Relaxed surfaces of SbN9CS2Mg19 (P63/mmc)

Miller indices refer to the conventional cell with roughly a = 6.5 Å, c = 24.7 Å. A slab's termination, or an adsorbate's site, needn't be the most stable one. Unless it was free, the lattice is the bulk crystal's, which may come from another functional.

A (10-10) slab (4 C, 76 Mg, 36 N, 8 S and 4 Sb atoms), relaxed in r2SCAN:
128
Lattice="6.5208 0 0 0 24.6855 0 0 0 27.4968" pbc="T T F"
Sb 3.26 6.171 6.893
Mg 0 6.171 7.611
Mg 1.794 3.841 8.266
Mg 4.727 3.841 8.266
Mg 1.794 8.502 8.266
Mg 4.727 8.502 8.266
S 0 0.745 8.689
S 0 11.598 8.689
N 3.26 2.798 9.134
N 0 4.647 9.077
N 0 7.696 9.077
N 3.26 9.545 9.134
Mg 0 14.019 9.187
Mg 0 23.01 9.187
Mg 3.26 13.926 9.368
Mg 3.26 23.102 9.368
Mg 1.913 1.437 10.039
Mg 4.608 1.437 10.039
Mg 1.913 10.906 10.039
Mg 4.608 10.906 10.039
N 1.609 14.99 9.997
N 4.911 14.99 9.997
N 1.609 22.038 9.997
N 4.911 22.038 9.997
Mg 1.396 6.171 10.053
Mg 5.125 6.171 10.053
Mg 3.26 16.355 10.562
Mg 3.26 20.673 10.562
N 3.26 12.352 10.804
Mg 0 16.044 10.824
Mg 0 20.984 10.824
N 3.26 24.677 10.804
C 3.26 18.514 10.95
Mg 0 3.703 11.033
Mg 3.26 3.871 11.004
C 3.26 6.171 10.997
Mg 3.26 8.472 11.004
Mg 0 8.639 11.033
Mg 1.962 13.82 11.67
Mg 4.559 13.82 11.67
Mg 1.962 23.209 11.67
Mg 4.559 23.209 11.67
N 1.628 2.668 11.851
N 4.893 2.668 11.851
N 1.628 9.675 11.851
N 4.893 9.675 11.851
Mg 1.494 18.514 12.089
Mg 5.027 18.514 12.089
Mg 3.26 1.43 12.353
Mg 3.26 10.913 12.353
N 0 16.99 12.748
N 0 20.039 12.748
Mg 0 1.685 12.8
Mg 0 10.658 12.8
S 0 13.079 12.845
N 3.26 14.969 12.837
N 3.26 22.06 12.837
S 0 23.95 12.845
Sb 0 6.171 12.853
Mg 3.26 6.171 13.107
Mg 1.689 16.029 13.73
Mg 4.832 16.029 13.73
Mg 1.689 21 13.73
Mg 4.832 21 13.73
Mg 1.571 3.686 13.767
Mg 4.95 3.686 13.767
Mg 1.571 8.657 13.767
Mg 4.95 8.657 13.767
Mg 0 18.514 14.39
Sb 3.26 18.514 14.643
S 3.26 0.736 14.652
N 0 2.626 14.66
N 3.26 4.647 14.749
N 3.26 7.696 14.749
N 0 9.717 14.66
S 3.26 11.607 14.652
Mg 3.26 14.027 14.697
Mg 3.26 23.001 14.697
Mg 0 13.773 15.143
Mg 0 23.256 15.143
Mg 1.766 6.171 15.408
Mg 4.754 6.171 15.408
N 1.633 15.011 15.646
N 4.888 15.011 15.646
N 1.633 22.017 15.646
N 4.888 22.017 15.646
Mg 1.298 1.477 15.827
Mg 5.223 1.477 15.827
Mg 1.298 10.866 15.827
Mg 5.223 10.866 15.827
C 0 6.171 16.547
Mg 3.26 16.046 16.463
Mg 0 16.214 16.492
C 0 18.514 16.499
Mg 0 20.814 16.492
Mg 3.26 20.982 16.463
N 0 0.009 16.693
Mg 3.26 3.702 16.673
Mg 3.26 8.641 16.673
N 0 12.334 16.693
Mg 0 4.012 16.935
Mg 0 8.33 16.935
Mg 1.864 18.514 17.444
Mg 4.656 18.514 17.444
N 1.651 2.647 17.499
N 4.87 2.647 17.499
N 1.651 9.696 17.499
N 4.87 9.696 17.499
Mg 1.347 13.78 17.458
Mg 5.173 13.78 17.458
Mg 1.347 23.249 17.458
Mg 5.173 23.249 17.458
Mg 0 1.583 18.129
Mg 0 10.76 18.129
Mg 3.26 1.676 18.31
Mg 3.26 10.667 18.31
N 0 15.141 18.363
N 3.26 16.99 18.42
N 3.26 20.039 18.42
N 0 21.888 18.363
S 3.26 13.087 18.808
S 3.26 23.941 18.808
Mg 1.467 16.183 19.231
Mg 5.054 16.183 19.231
Mg 1.467 20.845 19.231
Mg 5.054 20.845 19.231
Mg 3.26 18.514 19.886
Sb 0 18.514 20.603

A (0001) slab (2 C, 38 Mg, 18 N, 4 S and 2 Sb atoms), relaxed in r2SCAN with the first 38 atoms held:
64
Lattice="6.5208 0 0 -3.2604 5.6472 0 0 0 37.4682" pbc="T T F"
Mg 3.26 1.882 11.572
Mg 0 1.522 11.852
Mg -1.943 4.886 11.852
Mg 1.943 4.886 11.852
S 0 3.765 12.664
N 0 0 13.331
S 3.26 1.882 13.999
Mg 1.318 0.761 14.811
Mg 5.203 0.761 14.811
Mg 3.26 4.126 14.811
Mg 0 3.765 15.091
N 0 1.877 16.042
N -1.635 4.709 16.042
N 1.635 4.709 16.042
Mg -1.572 2.857 17.109
Mg 1.572 2.857 17.109
Mg 0 5.58 17.109
Mg 0 0 17.247
N 3.26 1.882 17.965
C 0 0 19.503
Mg 1.848 1.067 19.503
Mg 4.673 1.067 19.503
Mg 3.26 3.513 19.503
Sb 0 3.765 19.503
N 3.26 1.882 21.04
Mg 0 0 21.759
Mg -1.572 2.857 21.896
Mg 1.572 2.857 21.896
Mg 0 5.58 21.896
N 0 1.877 22.963
N -1.635 4.709 22.963
N 1.635 4.709 22.963
Mg 0 3.765 23.915
Mg 1.318 0.761 24.194
Mg 5.203 0.761 24.194
Mg 3.26 4.126 24.194
S 3.26 1.882 25.007
N 0 0 25.674
Sb 3.26 1.882 6.897
Mg 0 1.987 7.074
Mg -1.54 4.654 7.074
Mg 1.54 4.654 7.074
C 0 0 7.48
N 0 3.765 8.405
Mg 3.26 0.115 9.439
Mg 1.73 2.766 9.439
Mg 4.791 2.766 9.439
Mg 0 0 9.546
N 1.636 0.945 10.63
N 4.885 0.945 10.63
N 3.26 3.758 10.63
S 0 3.765 26.273
Mg 0 1.556 27.137
Mg -1.913 4.869 27.137
Mg 1.913 4.869 27.137
Mg 3.26 1.882 27.459
N 1.628 0.94 28.423
N 4.893 0.94 28.423
N 3.26 3.768 28.423
Mg 0 0 29.406
Mg -1.608 2.837 29.421
Mg 1.608 2.837 29.421
Mg 0 5.621 29.421
N 0 3.765 29.939

A (10-11) slab (4 C, 76 Mg, 36 N, 8 S and 4 Sb atoms), relaxed in r2SCAN with the first 49 atoms held:
128
Lattice="6.5208 0 0 3.2604 25.3232 0 0 0 26.855" pbc="T T F"
Mg 3.26 6.956 11.333
Mg 6.521 25.167 11.267
Mg 6.521 7.075 11.429
Mg 4.949 19.744 11.397
Mg 8.093 19.744 11.397
Mg 3.26 17.264 11.502
Mg 6.521 0.036 11.681
Sb 6.521 17.208 11.747
N 4.886 13.625 11.896
N 8.156 13.625 11.896
N 3.26 10.773 12.206
N 1.635 7.921 12.517
N 4.886 7.921 12.517
Sb 6.521 4.337 12.665
Mg 6.521 21.509 12.731
Mg 3.26 4.281 12.91
Mg 1.572 1.801 13.016
Mg 4.949 1.801 13.016
Mg 6.521 14.471 12.983
Mg 3.26 14.59 13.079
Mg 3.26 21.701 13.146
Mg 1.943 12.046 13.278
Mg 4.578 12.046 13.278
S 6.521 23.875 13.273
Mg 3.26 8.991 13.359
N 4.886 20.371 13.439
N 8.156 20.371 13.439
Mg 6.521 8.638 13.649
C 3.26 16.789 13.582
N 6.521 0.543 13.733
Mg 1.572 6.468 14.083
Mg 4.949 6.468 14.083
Mg 3.26 18.988 14.086
Mg 6.521 19.137 14.051
N 3.26 2.418 14.157
S 6.521 11.003 14.19
Mg 4.578 24.417 14.547
Mg 8.464 24.417 14.547
N 3.26 12.997 14.641
Mg 5.108 16.551 14.623
Mg 7.933 16.551 14.623
N 3.26 5.416 14.843
N 3.26 22.805 14.959
N 6.521 14.87 15.075
Mg 1.848 3.735 15.295
Mg 4.673 3.735 15.295
N 6.521 7.289 15.277
Mg 4.578 21.192 15.37
Mg 8.464 21.192 15.37
Sb 3.26 5.672 6.935
Mg 6.521 5.522 7.536
Mg 3.26 22.776 7.511
S 3.26 25.244 7.492
Mg 1.792 3.068 7.674
Mg 4.729 3.068 7.674
Mg 6.521 22.797 7.67
N 4.868 21.664 8.132
N 8.173 21.664 8.132
N 3.26 1.876 8.32
N 6.521 3.692 8.627
Mg 1.751 7.74 8.751
Mg 4.77 7.74 8.751
Mg 3.26 20.507 8.764
Mg 1.921 0.353 8.943
Mg 4.6 0.353 8.943
Mg 6.521 20.372 8.853
N 6.521 6.662 9.313
N 6.521 14.334 9.348
Mg 4.645 17.644 9.251
Mg 8.396 17.644 9.251
N 6.521 24.125 9.383
C 6.521 18.396 9.718
N 3.26 8.465 9.85
N 3.26 16.173 9.76
Mg 1.421 4.977 9.873
Mg 5.1 4.977 9.873
S 6.521 10.352 9.905
Mg 5.219 22.573 9.973
Mg 7.823 22.573 9.973
Mg 4.893 14.984 10.207
Mg 8.149 14.984 10.207
N 3.26 19.095 10.285
Mg 6.521 2.367 10.36
Mg 3.26 2.517 10.372
Mg 6.521 12.819 10.636
N 6.521 21.199 10.793
C 3.26 4.743 10.859
N 1.63 1.176 10.963
N 4.891 1.176 10.963
Mg 1.916 9.527 11.096
Mg 4.605 9.527 11.096
Mg 3.26 12.577 11.085
S 3.26 23.036 11.2
S 3.26 9.272 15.758
Mg 4.834 13.834 15.823
Mg 8.207 13.834 15.823
N 6.521 17.847 15.785
Mg 3.26 1.023 15.871
Mg 6.521 1.271 16.074
N 3.26 19.698 16.09
Mg 3.26 11.623 16.214
C 6.521 3.485 16.25
N 4.919 25.134 16.438
N 8.123 25.134 16.438
Mg 1.305 8.161 16.62
Mg 5.216 8.161 16.62
Mg 6.521 11.208 16.588
Mg 4.79 18.595 16.753
Mg 8.252 18.595 16.753
Mg 3.26 23.966 16.785
S 6.521 21.467 16.88
Mg 3.26 5.854 16.957
Mg 6.521 16.035 17.006
Mg 6.521 23.981 16.984
Mg 6.521 5.495 17.114
N 1.642 12.286 17.426
N 4.879 12.286 17.426
Sb 3.26 16.026 17.519
N 6.521 9.474 17.817
N 1.649 6.686 18.009
N 4.872 6.686 18.009
Mg 3.26 13.33 18.366
Mg 6.521 13.3 18.427
Mg 1.535 10.577 18.704
Mg 4.986 10.577 18.704
Mg 6.521 7.568 18.872
Mg 3.26 7.386 19.04
S 3.26 9.605 20.04

A (10-12) slab (4 C, 76 Mg, 36 N, 8 S and 4 Sb atoms), relaxed in r2SCAN with the first 48 atoms held:
128
Lattice="6.5208 0 0 0 27.1466 0 0 0 24.5904" pbc="T T F"
Mg 3.26 6.896 10.496
Sb 0 15.269 10.583
Mg 1.572 4.278 10.693
Mg 4.949 4.278 10.693
Mg 0 6.491 10.707
Mg 1.572 17.823 10.754
Mg 4.949 17.823 10.754
Mg 1.943 9.903 11.035
Mg 4.578 9.903 11.035
N 3.26 3.094 11.223
Mg 0 12.338 11.238
S 3.26 21.058 11.162
Mg 1.848 1.357 11.325
Mg 4.673 1.357 11.325
Mg 3.26 12.435 11.357
Mg 3.26 25.855 11.361
Mg 0 26.008 11.357
S 0 8.698 11.717
Mg 0 23.16 11.727
N 1.626 24.522 11.709
N 4.895 24.522 11.709
N 0 4.841 12.028
Mg 3.26 23.264 12.171
C 0 0.913 12.295
C 3.26 14.486 12.295
Mg 0 19.281 12.419
N 3.26 10.558 12.562
S 3.26 6.701 12.874
N 1.635 18.023 12.881
N 4.886 18.023 12.881
Mg 3.26 19.385 12.864
Mg 0 2.964 13.234
Mg 3.26 16.537 13.234
Mg 0 16.691 13.23
Mg 1.412 14.042 13.265
Mg 5.108 14.042 13.265
Mg 3.26 3.061 13.352
N 0 12.305 13.367
S 0 21.488 13.429
Mg 1.318 5.496 13.555
Mg 5.203 5.496 13.555
Mg 1.689 24.722 13.836
Mg 4.832 24.722 13.836
Mg 3.26 8.908 13.883
Mg 1.689 11.121 13.898
Mg 4.832 11.121 13.898
Sb 3.26 0.13 14.007
Mg 0 8.503 14.095
S 0 9.034 7.447
Mg 3.26 21.585 7.566
N 0 12.952 7.701
Mg 0 21.564 7.708
N 1.652 20.364 7.933
N 4.869 20.364 7.933
S 3.26 24.035 8.048
Mg 3.26 5.248 8.23
Mg 0 5.25 8.276
Mg 1.883 16.183 8.271
Mg 4.637 16.183 8.271
Mg 3.26 19.103 8.337
Mg 0 18.944 8.381
Mg 1.759 7.929 8.514
Mg 4.761 7.929 8.514
N 3.26 14.635 8.486
Sb 0 2.46 8.596
Mg 0 11.209 8.644
Mg 1.635 13.388 8.657
Mg 4.886 13.388 8.657
C 0 16.834 8.843
Mg 1.509 26.984 8.821
Mg 5.012 26.984 8.821
Mg 3.26 10.86 8.966
Mg 3.26 2.343 9.094
N 0 25.743 9.233
N 1.625 6.042 9.449
N 4.896 6.042 9.449
N 3.26 17.401 9.542
Mg 1.341 24.121 9.575
Mg 5.179 24.121 9.575
N 3.26 8.846 9.661
N 0 22.517 9.662
N 3.26 0.321 9.916
Mg 1.292 20.876 9.918
Mg 5.229 20.876 9.918
N 1.662 11.66 10.021
N 4.859 11.66 10.021
Mg 3.26 15.338 10.43
N 0 19.364 10.452
N 3.26 23.182 14.139
Mg 0 0.061 14.161
N 1.599 3.739 14.569
N 4.922 3.739 14.569
N 0 15.078 14.674
Mg 1.969 21.67 14.673
Mg 4.552 21.67 14.673
N 0 6.553 14.93
N 3.26 20.028 14.928
Mg 1.919 18.425 15.015
Mg 4.602 18.425 15.015
N 0 25.145 15.048
N 1.635 9.357 15.141
N 4.886 9.357 15.141
N 3.26 16.802 15.357
Mg 0 13.056 15.496
Mg 0 4.539 15.625
C 3.26 25.711 15.748
Mg 1.751 15.562 15.77
Mg 4.769 15.562 15.77
Mg 1.625 2.011 15.933
Mg 4.896 2.011 15.933
Mg 3.26 4.19 15.946
Sb 3.26 12.939 15.995
N 0 0.764 16.104
Mg 1.501 7.47 16.076
Mg 5.02 7.47 16.076
Mg 3.26 23.602 16.209
Mg 3.26 10.149 16.314
Mg 0 23.442 16.253
Mg 1.377 26.362 16.319
Mg 5.144 26.362 16.319
Mg 0 10.151 16.36
S 0 18.51 16.542
N 1.609 22.182 16.657
N 4.912 22.182 16.657
N 3.26 2.447 16.89
Mg 3.26 20.982 16.883
Mg 0 20.961 17.024
S 3.26 6.365 17.144
